Relaxed structures from a DFT study of PH3 adsorbed on Si(100)-(2×1), with one Cl on each dimer atom

They can include metastable forms and reference structures, such as a clean host or a free molecule. Learned potentials proposed many of the starting structures, and made any amorphous part.

A slab (Cl8H19PSi56), relaxed in r2SCAN+rVV10 with the first 32 atoms held:
84
Lattice="10.8715 0 0 0 10.8715 0 0 0 28" pbc="T T F"
H 0.805 0.805 5.004
H 6.24 0.804 5
H 1.913 1.913 5.004
H 7.35 1.914 5
H 3.523 3.523 5.004
H 8.958 3.522 5
H 4.63 4.63 5.004
H 10.068 4.632 5
H 0.804 6.24 5
H 6.241 6.241 5.004
H 7.348 7.348 5.004
H 1.914 7.35 5
H 3.522 8.958 5
H 8.959 8.959 5.004
H 4.632 10.068 5
H 10.066 10.066 5.004
Si 0 0 5.927
Si 5.436 0 5.927
Si 2.718 2.718 5.927
Si 8.154 2.718 5.927
Si 0 5.436 5.927
Si 5.436 5.436 5.927
Si 2.718 8.154 5.927
Si 8.154 8.154 5.927
Si 4.077 1.359 7.286
Si 9.513 1.359 7.286
Si 1.359 4.077 7.286
Si 6.795 4.077 7.286
Si 4.077 6.795 7.286
Si 9.513 6.795 7.286
Si 1.359 9.513 7.286
Si 6.795 9.513 7.286
Si 8.132 0.022 8.643
Si 5.458 2.696 8.642
Si 10.85 2.74 8.643
Si 8.176 5.414 8.643
Si 2.696 5.458 8.643
Si 0.022 8.132 8.643
Si 5.414 8.176 8.643
Si 2.74 10.85 8.643
Si 1.359 1.36 9.922
Si 4.077 4.077 9.922
Si 6.795 6.795 9.922
Si 9.513 9.513 9.922
Si 6.795 1.359 10.077
Si 9.513 4.077 10.077
Si 1.359 6.795 10.077
Si 4.077 9.513 10.077
Si 0 0 11.244
Si 2.718 2.718 11.244
Si 5.436 5.436 11.243
Si 8.154 8.154 11.245
Si 5.436 0.001 11.474
Si 8.154 2.718 11.473
Si 0 5.436 11.474
Si 2.718 8.154 11.473
Si 9.578 1.293 12.725
Si 4.011 1.425 12.725
Si 1.425 4.012 12.724
Si 6.729 4.143 12.724
Si 4.143 6.73 12.722
Si 9.447 6.861 12.725
Si 6.86 9.448 12.725
Si 1.293 9.579 12.724
Si 2.215 0.503 13.938
Si 0.504 2.214 13.936
Si 4.932 3.222 13.937
Si 3.222 4.933 13.935
Si 7.648 5.941 13.935
Si 5.938 7.652 13.937
Si 10.369 8.658 13.938
Si 8.658 10.368 13.938
Cl 2.709 0.007 15.873
Cl 0.011 2.716 15.872
Cl 5.427 2.726 15.873
Cl 2.732 5.441 15.871
Cl 8.138 5.443 15.873
Cl 5.442 8.147 15.872
Cl -0.001 8.159 15.871
Cl 8.162 10.866 15.873
H 10.616 5.37 17.577
P 0.546 5.608 18.722
H 1.028 4.274 18.753
H 10.356 5.329 19.622

A slab (Cl8H19PSi56), relaxed in r2SCAN+rVV10 with the first 32 atoms held:
84
Lattice="10.8715 0 0 0 10.8715 0 0 0 28" pbc="T T F"
H 0.805 0.805 5.004
H 6.24 0.804 5
H 1.913 1.913 5.004
H 7.35 1.914 5
H 3.523 3.523 5.004
H 8.958 3.522 5
H 4.63 4.63 5.004
H 10.068 4.632 5
H 0.804 6.24 5
H 6.241 6.241 5.004
H 7.348 7.348 5.004
H 1.914 7.35 5
H 3.522 8.958 5
H 8.959 8.959 5.004
H 4.632 10.068 5
H 10.066 10.066 5.004
Si 0 0 5.927
Si 5.436 0 5.927
Si 2.718 2.718 5.927
Si 8.154 2.718 5.927
Si 0 5.436 5.927
Si 5.436 5.436 5.927
Si 2.718 8.154 5.927
Si 8.154 8.154 5.927
Si 4.077 1.359 7.286
Si 9.513 1.359 7.286
Si 1.359 4.077 7.286
Si 6.795 4.077 7.286
Si 4.077 6.795 7.286
Si 9.513 6.795 7.286
Si 1.359 9.513 7.286
Si 6.795 9.513 7.286
Si 8.132 0.022 8.643
Si 5.457 2.696 8.643
Si 10.85 2.74 8.643
Si 8.176 5.414 8.643
Si 2.696 5.458 8.643
Si 0.022 8.132 8.643
Si 5.414 8.176 8.643
Si 2.74 10.85 8.643
Si 1.359 1.359 9.922
Si 4.076 4.077 9.922
Si 6.795 6.795 9.922
Si 9.512 9.512 9.922
Si 6.795 1.359 10.077
Si 9.513 4.077 10.077
Si 1.359 6.795 10.077
Si 4.077 9.513 10.077
Si 0 0 11.243
Si 2.718 2.718 11.245
Si 5.436 5.436 11.243
Si 8.154 8.153 11.245
Si 5.436 0 11.473
Si 8.154 2.718 11.473
Si 0 5.436 11.475
Si 2.718 8.153 11.474
Si 9.579 1.294 12.723
Si 4.012 1.424 12.724
Si 1.425 4.011 12.726
Si 6.729 4.142 12.723
Si 4.143 6.729 12.724
Si 9.447 6.86 12.726
Si 6.86 9.447 12.725
Si 1.294 9.579 12.724
Si 2.216 0.503 13.938
Si 0.504 2.212 13.937
Si 4.934 3.22 13.938
Si 3.224 4.931 13.937
Si 7.648 5.939 13.937
Si 5.939 7.65 13.938
Si 10.367 8.659 13.936
Si 8.656 10.37 13.937
Cl 2.711 0.007 15.873
Cl 0 2.701 15.873
Cl 5.43 2.725 15.873
Cl 2.731 5.427 15.875
Cl 8.14 5.432 15.871
Cl 5.443 8.146 15.873
Cl 10.863 8.168 15.874
Cl 8.162 10.867 15.872
H 0.111 5.587 17.448
P 10.601 5.032 18.695
H 1.067 4.721 19.055
H 10.635 6.29 19.352

A slab (Cl8H19PSi56), relaxed in r2SCAN+rVV10 with the first 32 atoms held:
84
Lattice="10.8715 0 0 0 10.8715 0 0 0 28" pbc="T T F"
H 0.805 0.805 5.004
H 6.24 0.804 5
H 1.913 1.913 5.004
H 7.35 1.914 5
H 3.523 3.523 5.004
H 8.958 3.522 5
H 4.63 4.63 5.004
H 10.068 4.632 5
H 0.804 6.24 5
H 6.241 6.241 5.004
H 7.348 7.348 5.004
H 1.914 7.35 5
H 3.522 8.958 5
H 8.959 8.959 5.004
H 4.632 10.068 5
H 10.066 10.066 5.004
Si 0 0 5.927
Si 5.436 0 5.927
Si 2.718 2.718 5.927
Si 8.154 2.718 5.927
Si 0 5.436 5.927
Si 5.436 5.436 5.927
Si 2.718 8.154 5.927
Si 8.154 8.154 5.927
Si 4.077 1.359 7.286
Si 9.513 1.359 7.286
Si 1.359 4.077 7.286
Si 6.795 4.077 7.286
Si 4.077 6.795 7.286
Si 9.513 6.795 7.286
Si 1.359 9.513 7.286
Si 6.795 9.513 7.286
Si 8.132 0.022 8.643
Si 5.458 2.696 8.643
Si 10.85 2.74 8.643
Si 8.176 5.414 8.643
Si 2.696 5.457 8.643
Si 0.022 8.132 8.643
Si 5.414 8.176 8.643
Si 2.74 10.85 8.643
Si 1.359 1.359 9.922
Si 4.077 4.076 9.922
Si 6.795 6.795 9.922
Si 9.512 9.513 9.922
Si 6.795 1.36 10.077
Si 9.513 4.077 10.077
Si 1.359 6.795 10.077
Si 4.077 9.513 10.077
Si -0.001 0 11.243
Si 2.718 2.717 11.245
Si 5.436 5.435 11.244
Si 8.154 8.154 11.244
Si 5.436 0.001 11.474
Si 8.154 2.718 11.474
Si 0 5.436 11.473
Si 2.717 8.155 11.473
Si 9.579 1.294 12.725
Si 4.011 1.424 12.726
Si 1.424 4.011 12.724
Si 6.73 4.143 12.726
Si 4.143 6.731 12.723
Si 9.447 6.86 12.725
Si 6.861 9.448 12.724
Si 1.294 9.58 12.723
Si 2.216 0.501 13.942
Si 0.505 2.213 13.939
Si 4.932 3.222 13.937
Si 3.222 4.933 13.933
Si 7.65 5.941 13.938
Si 5.939 7.651 13.936
Si 10.369 8.658 13.936
Si 8.658 10.368 13.937
Cl 0.007 2.713 15.873
Cl 5.424 2.728 15.875
Cl 2.724 5.43 15.871
Cl 8.145 5.446 15.874
Cl 5.43 8.149 15.868
Cl -0.001 8.164 15.871
Cl 2.706 10.858 15.871
Cl 8.16 10.863 15.873
H 1.71 7.099 18.452
H 3.744 6.879 18.684
P 2.82 7.956 18.667
H 2.655 7.937 20.077

A slab (Cl8H19PSi56), relaxed in r2SCAN+rVV10 with the first 32 atoms held:
84
Lattice="10.8715 0 0 0 10.8715 0 0 0 28" pbc="T T F"
H 0.805 0.805 5.004
H 6.24 0.804 5
H 1.913 1.913 5.004
H 7.35 1.914 5
H 3.523 3.523 5.004
H 8.958 3.522 5
H 4.63 4.63 5.004
H 10.068 4.632 5
H 0.804 6.24 5
H 6.241 6.241 5.004
H 7.348 7.348 5.004
H 1.914 7.35 5
H 3.522 8.958 5
H 8.959 8.959 5.004
H 4.632 10.068 5
H 10.066 10.066 5.004
Si 0 0 5.927
Si 5.436 0 5.927
Si 2.718 2.718 5.927
Si 8.154 2.718 5.927
Si 0 5.436 5.927
Si 5.436 5.436 5.927
Si 2.718 8.154 5.927
Si 8.154 8.154 5.927
Si 4.077 1.359 7.286
Si 9.513 1.359 7.286
Si 1.359 4.077 7.286
Si 6.795 4.077 7.286
Si 4.077 6.795 7.286
Si 9.513 6.795 7.286
Si 1.359 9.513 7.286
Si 6.795 9.513 7.286
Si 8.132 0.022 8.643
Si 5.458 2.696 8.643
Si 10.85 2.74 8.643
Si 8.176 5.414 8.643
Si 2.696 5.458 8.643
Si 0.022 8.132 8.643
Si 5.414 8.176 8.643
Si 2.74 10.85 8.643
Si 1.359 1.36 9.922
Si 4.077 4.077 9.922
Si 6.795 6.795 9.922
Si 9.513 9.513 9.922
Si 6.795 1.359 10.077
Si 9.513 4.077 10.077
Si 1.359 6.795 10.077
Si 4.077 9.513 10.077
Si 0 0 11.244
Si 2.719 2.718 11.244
Si 5.436 5.436 11.243
Si 8.154 8.154 11.245
Si 5.436 0 11.474
Si 8.154 2.718 11.474
Si 0 5.436 11.474
Si 2.718 8.154 11.473
Si 9.578 1.293 12.725
Si 4.012 1.424 12.725
Si 1.425 4.011 12.725
Si 6.729 4.142 12.724
Si 4.143 6.73 12.722
Si 9.448 6.861 12.726
Si 6.861 9.448 12.725
Si 1.294 9.578 12.724
Si 2.215 0.503 13.938
Si 0.504 2.213 13.936
Si 4.933 3.221 13.937
Si 3.223 4.933 13.935
Si 7.648 5.941 13.935
Si 5.938 7.652 13.937
Si 10.369 8.658 13.939
Si 8.658 10.368 13.939
Cl 2.71 0.007 15.873
Cl 0.012 2.714 15.873
Cl 5.428 2.726 15.873
Cl 2.735 5.44 15.871
Cl 8.138 5.442 15.873
Cl 5.442 8.147 15.872
Cl 0 8.159 15.871
Cl 8.162 10.866 15.874
H 10.614 5.359 17.582
H 1.069 4.277 18.723
P 0.558 5.601 18.716
H 10.389 5.287 19.63
